Relaxed surfaces of Y2WO6 (P2/c)

Miller indices refer to the conventional cell with roughly a = 7.6 Å, b = 5.3 Å, c = 11.4 Å, beta = 104.5°. A slab's termination, or an adsorbate's site, needn't be the most stable one. Unless it was free, the lattice is the bulk crystal's, which may come from another functional.

A (013) slab (96 O, 16 W and 32 Y atoms), relaxed in r2SCAN+rVV10:
144
Lattice="7.594 0 0 -2.8454 19.3797 0 0 0 27.3182" pbc="T T F"
O 0.944 1.695 7.481
O 3.906 8.865 7.853
O 2.453 18.742 8.112
O 4.838 6.058 8.286
O -0.19 9.963 8.328
O 1.205 12.356 8.279
O -2.443 17.981 8.446
O 1.283 6.14 8.479
O -0.376 15.433 8.463
O 3.708 15.73 8.573
O 3.122 2.733 8.654
O -1.722 12.07 8.795
Y 4.825 1.449 9.04
W 4.774 7.849 9.034
Y 1.154 8.253 9.05
W 3.509 17.546 8.971
W 1.316 1.824 9.143
Y 3.011 4.888 9.057
Y -0.644 5.297 9.155
O -0.973 7.549 9.168
Y 1.589 14.524 9.176
Y 3.816 11.055 9.315
W -0.016 11.47 9.27
Y -0.377 17.413 9.334
Y -2.003 14.349 9.427
O 2.571 0.391 9.541
O 7.162 1.299 9.644
O 0.929 3.662 9.62
O 1.706 16.731 9.72
O 3.429 13.162 9.825
O 1.862 10.288 9.868
O 5.298 3.808 10.02
O 3.412 7.174 10.076
O 4.96 9.334 10.181
O -0.025 13.419 10.239
O -1.806 16.294 10.686
O 3.61 18.156 10.697
O 4.791 1.482 11.134
O -0.364 10.997 11.131
O 3.176 4.563 11.234
O 1.052 7.96 11.218
O -0.247 5.594 11.31
O 2.249 14.623 11.445
O 1.358 1.773 11.5
O 3.865 11.348 11.616
O 5.164 13.721 11.636
O 0.102 17.694 11.656
Y 6.937 0.763 11.905
W 4.859 3.502 11.857
W 3.411 13.223 11.877
Y 2.192 16.821 11.932
Y 1.145 3.887 12.034
O 5.787 7.506 12.006
Y 3.015 0.519 12.095
Y 1.715 10.077 12.1
O 6.57 3.007 12.264
Y 3.645 6.61 12.285
W -0.072 7.092 12.45
Y 5.518 9.851 12.352
Y -0.312 13.146 12.375
W -1.525 16.787 12.464
O 1.758 12.279 12.604
O -1.918 18.663 12.733
O 3.397 8.765 12.807
O -0.361 15.376 12.839
O 4.312 16.314 12.758
O 3.653 2.642 13.015
O 5.033 4.95 12.973
O 1.602 6.056 13.005
O 2.381 18.898 13.062
O -0.002 8.995 13.166
O -1.644 11.804 13.661
O 3.547 13.784 13.657
O 1.905 16.593 14.152
O 3.147 0.152 14.314
O 7.31 1.258 14.345
O 1.095 3.566 14.303
O -0.478 6.689 14.257
O 2.264 10.212 14.479
O -1.494 16.822 14.511
O 3.822 6.924 14.585
O 5.185 9.273 14.56
O 0.145 13.308 14.714
W 3.428 8.801 14.855
Y 2.216 12.442 14.943
W 1.975 18.495 14.869
Y 3.979 15.737 14.966
Y -1.742 18.978 15.033
O 5.773 3.201 15.054
Y 1.734 5.689 15.224
Y 0.189 15.51 15.218
Y 3.604 2.321 15.284
O 3.71 18.082 15.312
Y 5.406 5.445 15.413
Y -0.289 8.767 15.386
W -1.507 12.365 15.441
W -0.111 2.706 15.462
O 1.801 7.894 15.662
O 4.333 11.866 15.683
O -1.961 14.24 15.703
O 3.391 4.435 15.818
O -0.346 10.965 15.874
O 4.996 0.614 16.009
O 1.572 1.645 16.084
O 0.851 17.627 16.1
O -0.042 4.726 16.184
O 2.267 14.591 16.188
O 5.887 7.432 16.621
O 3.71 9.294 16.632
O 1.928 12.168 17.079
O 4.537 16.254 17.137
O -1.508 18.413 17.243
O 7.045 2.4 17.298
O -1.526 12.426 17.493
O 0.042 15.3 17.45
O 0.197 8.856 17.598
O 3.819 2.546 17.698
O 5.181 4.909 17.674
O 2.178 5.817 17.778
Y 3.906 11.239 17.891
Y 2.28 8.174 17.985
W 1.919 14.117 18.048
Y -1.912 14.532 18.003
Y 0.315 11.064 18.142
Y 5.392 0.911 18.163
W 3.433 4.384 18.175
O 2.876 18.039 18.15
Y 1.737 1.32 18.261
Y -0.077 4.759 18.279
W 5.989 8.042 18.347
Y 0.749 17.334 18.268
W 4.724 17.739 18.285
O 3.625 13.518 18.524
O 1.627 3.475 18.664
O 5.79 9.858 18.745
O 3.466 0.068 18.839
O 4.346 7.607 18.873
O 2.279 10.154 18.855
O 7.504 0.15 19.032
O 0.698 13.232 19.039
O 2.093 15.624 18.991
O -0.549 6.845 19.207
O -2.003 16.723 19.465
O 3.804 4.513 19.837

A (013) slab (96 O, 16 W and 32 Y atoms), relaxed in r2SCAN+rVV10 with the first 61 atoms held:
144
Lattice="7.594 0 0 -2.8454 19.3797 0 0 0 26.9209" pbc="T T F"
O 3.907 1.805 11.257
O 2.37 4.841 11.278
O -0.271 18.835 11.298
O 3.149 17.67 11.364
O 5.11 8.432 11.5
O 1.389 15.013 11.515
O 0.396 7.473 11.613
O 6.646 5.113 11.675
O 3.023 11.46 11.728
W 6.239 6.997 11.917
W 4.817 16.661 11.934
Y 5.103 10.628 11.957
Y -0.711 13.923 11.987
O 1.027 1.356 12.112
Y 1.068 17.158 12.058
Y 4.508 3.88 12.229
Y 3.086 13.682 12.152
Y 6.526 0.405 12.323
O -1.027 16.207 12.269
W 2.777 0.901 12.447
Y 0.711 3.64 12.394
Y 2.491 6.934 12.425
W 1.355 10.566 12.465
O 4.571 6.103 12.654
O 0.948 12.449 12.707
O -0.396 10.09 12.768
O 6.205 2.549 12.866
O 2.485 9.13 12.881
O 1.6 19.272 13.017
O 5.224 12.722 13.104
O 3.687 15.757 13.124
O -2.574 18.107 13.083
O 2.812 2.807 13.242
O 1.152 5.622 13.717
O 6.443 7.55 13.678
O 4.782 10.365 14.153
O 2.37 0.45 14.292
O -0.271 14.445 14.312
O 1.062 16.795 14.272
O 3.149 13.28 14.379
O 5.11 4.042 14.514
O 1.389 10.623 14.529
O 0.396 3.082 14.627
O 6.646 0.723 14.689
O 3.023 7.069 14.742
W 6.239 2.606 14.931
W 4.817 12.271 14.948
Y 5.103 6.237 14.971
Y -0.711 9.532 15.001
Y 1.068 12.767 15.073
O -1.818 16.345 15.126
Y 3.086 9.292 15.166
Y 1.663 18.869 15.244
O -1.027 11.816 15.283
Y 3.68 15.394 15.337
Y 2.491 2.544 15.439
Y -2.134 18.629 15.409
W 1.355 6.175 15.479
W -0.068 15.89 15.462
O 4.571 1.712 15.668
O 0.948 8.058 15.721
O 1.036 14.669 7.667
O -1.481 16.601 7.816
O 6.539 2.737 8.023
O 4.589 19.358 8.13
O 5.384 12.547 8.152
O 3.959 6.155 8.306
O 2.584 3.758 8.411
O 2.484 9.202 8.505
O 0.443 11.707 8.494
O 1.287 19.335 8.505
O -1.03 9.493 8.643
Y 5.27 15.002 8.832
O 1.076 5.851 8.922
O 3.145 15.832 8.9
Y -0.687 18.241 8.896
W -0.062 1.593 9.023
Y 3.91 2.015 9.041
W -1.211 11.345 9.018
O 1.765 1.294 9.123
Y 2.975 18.02 9.117
Y 4.439 8.313 9.215
Y 2.522 11.232 9.343
W 1.418 14.958 9.308
Y 6.628 4.768 9.377
W 2.819 5.255 9.362
Y 0.844 8.123 9.412
O 0.96 16.872 9.714
O 4.578 10.523 9.769
O 2.445 13.435 9.796
O -0.391 14.459 9.829
O 6.192 6.9 9.902
O 4.576 4.159 9.99
O 6.303 0.858 10.195
O -2.357 17.256 10.224
O 0.147 3.085 10.276
O 2.836 7.21 10.317
O 1.096 10.069 10.73
O -1.103 11.932 10.767
O 4.78 14.782 11.152
O -0.408 5.692 15.791
O 2.474 4.746 15.958
O 5.071 13.775 16.092
O 1.563 14.896 16.138
O 3.428 17.611 16.111
O 3.738 11.397 16.188
O 5.15 8.393 16.257
O -0.092 17.923 16.311
O 1.092 1.087 16.745
O 6.525 3.079 16.727
O 4.768 5.974 17.149
O -0.16 10.071 17.211
O 1.338 12.276 17.305
O -0.492 15.654 17.414
O 2.924 9.093 17.488
O 1.309 6.21 17.59
O 2.973 2.589 17.691
O 3.764 15.628 17.69
O 2.041 18.92 17.846
Y 6.745 5.053 17.939
Y 5.091 2.001 18.026
Y 0.994 8.287 18.035
W 3.289 17.436 18.004
W 4.773 7.901 18.086
Y 3.136 4.874 18.183
O 5.756 11.828 18.247
Y 5.447 14.042 18.232
Y 3.63 11.063 18.337
W 0.01 11.516 18.348
Y 1.74 14.394 18.324
W 1.203 1.785 18.445
Y -0.016 17.898 18.411
O 6.482 7.319 18.582
O 4.867 17.911 18.628
O 0.993 3.586 18.849
O 7.137 1.345 18.946
O 5.083 3.936 18.907
O 3.489 13.235 18.91
O 1.829 16.673 19.003
O 3.523 7.037 19.082
O 4.964 9.409 19.056
O -0.074 13.345 19.119
O 2.235 0.542 19.307
O 0.915 10.562 19.541

A (21-1) slab (96 O, 16 W and 32 Y atoms), relaxed in r2SCAN+rVV10:
144
Lattice="12.5207 0 0 6.2563 11.4882 0 0 0 27.5797" pbc="T T F"
O 12.543 9.664 7.564
O 10.94 2.192 8.013
O 4.613 1.737 8.311
O 13.289 3.881 8.279
O 7.221 7.83 8.299
O 7.209 10.616 8.252
O 4.008 5.721 8.356
O 7.466 0.952 8.562
O 7.268 3.585 8.572
O 10.46 5.558 8.564
O 17.26 9.643 8.743
O 13.758 7.596 8.802
W 12.395 2.381 9.049
O 1.667 1.692 9.061
W 6.223 2.111 9.086
Y 3.066 3.731 9.093
Y 6.067 5.612 9.141
Y 15.907 7.691 9.123
Y 9.277 11.375 9.136
Y 12.523 5.832 9.242
Y 9.381 7.381 9.194
W 6.51 9.286 9.202
W 12.741 9.278 9.219
Y 9.645 0.164 9.431
Y 9.413 3.951 9.488
O 11.445 7.937 9.613
O 14.516 9.913 9.678
O 11.451 10.638 9.722
O 5.126 3.781 9.892
O 8.679 9.353 9.885
O 11.79 0.88 10.04
O 8.166 5.774 10.005
O 5.468 7.499 10.09
O 11.685 3.566 10.266
O 14.589 5.268 10.302
O 8.922 1.986 10.657
O 6.074 1.635 10.823
O 6.43 9.824 11.01
O 3.097 0.138 11.286
O 15.528 7.561 11.299
O 3.077 2.807 11.374
O 12.545 5.957 11.466
O 12.77 9.263 11.546
O 9.543 7.274 11.624
O 16.045 11.284 11.637
O 9.597 4.589 11.706
O 6.491 5.332 11.73
Y 11.67 11.193 11.914
W 8.285 5.871 12.029
W 14.561 5.902 12.045
O 13.253 2.047 12.145
Y 5.22 3.42 12.112
Y 8.477 9.408 12.116
Y 11.929 0.166 12.19
Y 5.148 7.201 12.239
Y 14.815 9.488 12.24
O 3.774 5.358 12.39
W 2.463 1.506 12.513
W 8.759 1.503 12.467
Y 11.788 3.967 12.516
Y 11.654 7.673 12.539
O 7.536 0.123 12.7
O 7.347 7.557 12.748
O 10.558 2.017 12.84
O 7.549 2.832 12.765
O 4.442 1.434 13.091
O 13.936 4.567 13.13
O 10.484 9.651 13.055
O 13.937 7.292 13.213
O 7.767 11.29 13.156
O 16.963 9.064 13.278
O 8.258 5.362 13.781
O 11.058 5.75 13.798
O 2.353 2.049 14.302
O 5.379 3.82 14.367
O 5.381 6.545 14.45
O 17.806 11.31 14.423
O 8.832 1.461 14.525
O 14.874 9.678 14.489
O 8.758 9.095 14.74
O 11.969 3.555 14.832
O 11.768 8.28 14.814
O 11.781 10.99 14.88
Y 7.663 3.439 15.04
Y 7.528 7.145 15.064
W 10.558 9.61 15.113
W 16.854 9.606 15.067
O 15.542 5.754 15.189
Y 4.501 1.624 15.34
Y 14.169 3.911 15.341
O 6.063 9.065 15.435
Y 7.388 10.947 15.39
Y 10.839 1.704 15.464
W 4.756 5.21 15.534
Y 14.096 7.692 15.468
W 11.031 5.241 15.551
Y 13.903 11.408 15.666
O 12.825 5.781 15.85
O 9.72 6.523 15.874
O 9.528 11.316 15.943
O 6.546 1.849 16.034
O 9.774 3.838 15.956
O 6.771 5.156 16.113
O 16.24 8.305 16.205
O 3.789 3.551 16.281
O 16.219 10.974 16.294
O 12.887 1.288 16.569
O 13.243 9.478 16.757
O 10.394 9.126 16.923
O 4.727 5.845 17.278
O 7.631 7.547 17.313
O 13.848 3.613 17.49
O 7.526 10.232 17.54
O 11.15 5.339 17.574
O 10.637 1.759 17.695
O 14.19 7.331 17.688
O 7.865 0.475 17.857
O 4.8 1.2 17.902
O 7.872 3.175 17.967
Y 9.903 7.161 18.092
Y 9.672 10.948 18.149
Y 6.794 5.28 18.338
W 6.575 1.834 18.361
W 12.806 1.826 18.377
Y 9.935 3.731 18.386
Y 13.249 5.501 18.439
Y 16.296 11.225 18.444
Y 3.41 3.421 18.457
Y 16.25 7.381 18.487
W 6.922 8.731 18.531
W 13.093 9.001 18.493
O 5.129 9.42 18.518
O 2.056 1.469 18.837
O 5.558 3.516 18.778
O 8.857 5.554 19.015
O 12.049 7.528 19.008
O 11.85 10.16 19.017
O 15.308 5.391 19.223
O 12.107 0.497 19.327
O 12.095 3.282 19.281
O 6.028 7.231 19.301
O 14.704 9.376 19.268
O 8.377 8.92 19.567
O 6.773 1.449 20.016

A (001) slab (48 O, 8 W and 16 Y atoms), relaxed in r2SCAN+rVV10:
72
Lattice="7.594 0 0 0 10.6513 0 0 0 26.2685" pbc="T T F"
O 6.142 10.56 7.606
O 2.437 2.526 7.652
Y 0.806 1.064 7.927
Y 4.327 1.342 7.856
O 6.504 2.654 7.921
O 2.694 10.52 7.865
O 5.077 8.134 8.801
O 0.411 4.549 9.1
O 0.377 9.794 9.135
O 5.32 5.336 9.248
W 6.104 9.542 9.209
W 6.368 3.89 9.306
O 4.527 2.786 9.485
Y 2.459 3.603 9.536
Y 2.525 9.135 9.484
O 4.808 0.077 9.792
O 1.2 7.325 9.827
O 1.026 1.918 9.971
Y 5.192 6.895 11.018
O 6.323 8.855 10.963
O 6.452 3.418 11.082
O 2.592 5.287 11.067
O 2.367 10.542 11.182
O 3.213 7.864 11.338
Y 5.016 1.679 11.407
O 7.272 6.048 11.525
W 1.409 6.674 11.467
O 7.126 0.741 11.616
O 2.913 2.462 11.6
W 1.278 1.312 11.765
O 4.825 5.514 12.84
O 1.066 8.067 12.763
O 4.756 0.157 12.963
O 0.884 2.678 13.009
Y 3.123 9.367 13.054
Y 6.83 9.676 13.089
Y 3.048 4.041 13.215
Y 6.935 4.351 13.18
O 1.415 5.482 13.305
O 5.287 8.003 13.26
O 1.346 0.188 13.428
O 5.105 2.742 13.506
W 4.893 6.637 14.503
O 6.493 0.722 14.744
O 6.639 6.067 14.652
O 3.258 7.788 14.668
W 4.762 1.348 14.801
O 2.958 2.539 14.931
Y 1.155 7.005 14.862
O 3.804 5.216 15.086
O 7.313 8.744 15.186
O 3.58 10.612 15.201
Y 0.98 1.569 15.25
O 7.443 3.529 15.305
O 5.146 7.244 16.297
O 4.971 1.999 16.442
O 1.363 5.402 16.476
Y 3.713 8.929 16.733
Y 3.647 3.81 16.784
O 1.644 8.112 16.783
O 0.851 0.011 17.021
W 7.397 9.216 16.963
W 0.067 4.216 17.06
O 5.794 4.468 17.133
O 5.76 9.875 17.169
O 1.095 2.808 17.468
Y 5.366 6.389 18.342
O 7.262 7.98 18.348
O 3.477 5.194 18.403
Y 1.844 6.668 18.412
O 3.735 7.852 18.617
O 0.029 5.234 18.663

A (102) slab (72 O, 12 W and 24 Y atoms), relaxed in r2SCAN+rVV10 with the first 42 atoms held:
108
Lattice="5.3257 0 0 0 21.1072 0 0 0 28.5122" pbc="T T F"
O 3.468 2.806 12.137
O 1.857 13.36 12.137
Y 1.263 9.342 12.283
Y 4.063 19.896 12.283
O 1.857 5.325 12.429
O 3.468 15.878 12.429
Y 3.671 6.637 12.849
Y 1.655 17.19 12.849
O 0.195 0.356 12.97
O 5.131 10.91 12.97
O 0.752 3.095 13.117
O 4.574 13.649 13.117
O 2.732 0.49 13.6
O 2.594 11.044 13.6
O 2.855 8.561 13.689
O 2.47 19.114 13.689
W 1.316 4.581 14.043
W 4.01 15.134 14.043
O 5.223 5.79 14.229
O 0.103 16.343 14.229
Y 4.354 2.033 14.256
O 0.103 8.829 14.283
Y 0.972 12.586 14.256
O 5.223 19.383 14.283
W 4.01 10.039 14.469
W 1.316 20.592 14.469
O 2.47 6.058 14.823
O 2.855 16.612 14.823
O 2.732 3.575 14.913
O 2.594 14.129 14.913
O 0.752 0.97 15.395
O 4.574 11.524 15.395
O 0.195 3.709 15.543
O 5.131 14.263 15.543
Y 1.655 7.982 15.663
Y 3.671 18.536 15.663
O 3.468 9.295 16.083
O 1.857 19.848 16.083
Y 4.063 5.277 16.229
Y 1.263 15.83 16.229
O 3.468 1.259 16.375
O 1.857 11.813 16.375
O 5.167 1.409 7.644
Y 0.986 2.877 8.49
O 2.419 19.766 8.543
O 3.053 9.412 8.559
Y 3.949 0.378 9.002
O 4.913 7.498 9.014
O 4.959 4.453 9.125
O 0.508 17.932 9.087
Y 1.707 11.071 9.251
O 0.495 13.222 9.525
O 2.726 2.103 9.617
O 2.884 15.267 9.645
O 2.358 4.523 9.842
W 3.976 8.681 9.943
O 2.958 12.684 9.861
W 1.459 19.201 9.935
O 5.286 10.063 10.195
O 0.111 20.453 10.22
O 5.241 2.234 10.311
Y 0.833 6.083 10.393
Y 4.398 16.767 10.412
W 3.863 3.641 10.497
W 1.711 14.152 10.457
O 2.616 7.634 10.792
O 2.715 18.16 10.931
O 2.606 20.756 10.91
O 2.726 10.249 10.955
O 0.734 15.557 11.181
O 4.523 5.062 11.506
O 5.106 7.825 11.585
Y 1.623 1.457 11.67
O 0.158 18.288 11.674
Y 3.729 12.043 11.783
Y 1.597 2.576 16.73
Y 3.702 13.162 16.842
O 5.167 17.439 16.838
O 0.219 6.794 16.928
O 0.802 9.557 17.007
O 4.592 20.169 17.331
O 2.6 4.37 17.557
O 2.719 14.97 17.602
O 2.611 17.567 17.581
O 2.709 6.985 17.721
W 1.463 10.978 18.015
W 3.614 0.467 18.055
Y 4.493 8.536 18.12
Y 0.927 18.96 18.101
O 0.085 12.385 18.201
O 0.04 4.556 18.317
O 5.215 15.273 18.292
W 1.35 5.938 18.57
W 3.867 16.525 18.578
O 2.368 1.935 18.651
O 2.968 10.096 18.67
O 2.6 12.516 18.895
O 2.442 20.459 18.867
O 4.831 1.397 18.987
Y 3.619 3.548 19.262
O 0.366 10.166 19.387
O 4.817 17.795 19.425
O 0.413 7.121 19.498
Y 1.377 14.241 19.51
O 2.273 5.207 19.954
Y 4.34 11.742 20.022
O 2.906 15.961 19.969
O 0.159 13.21 20.868
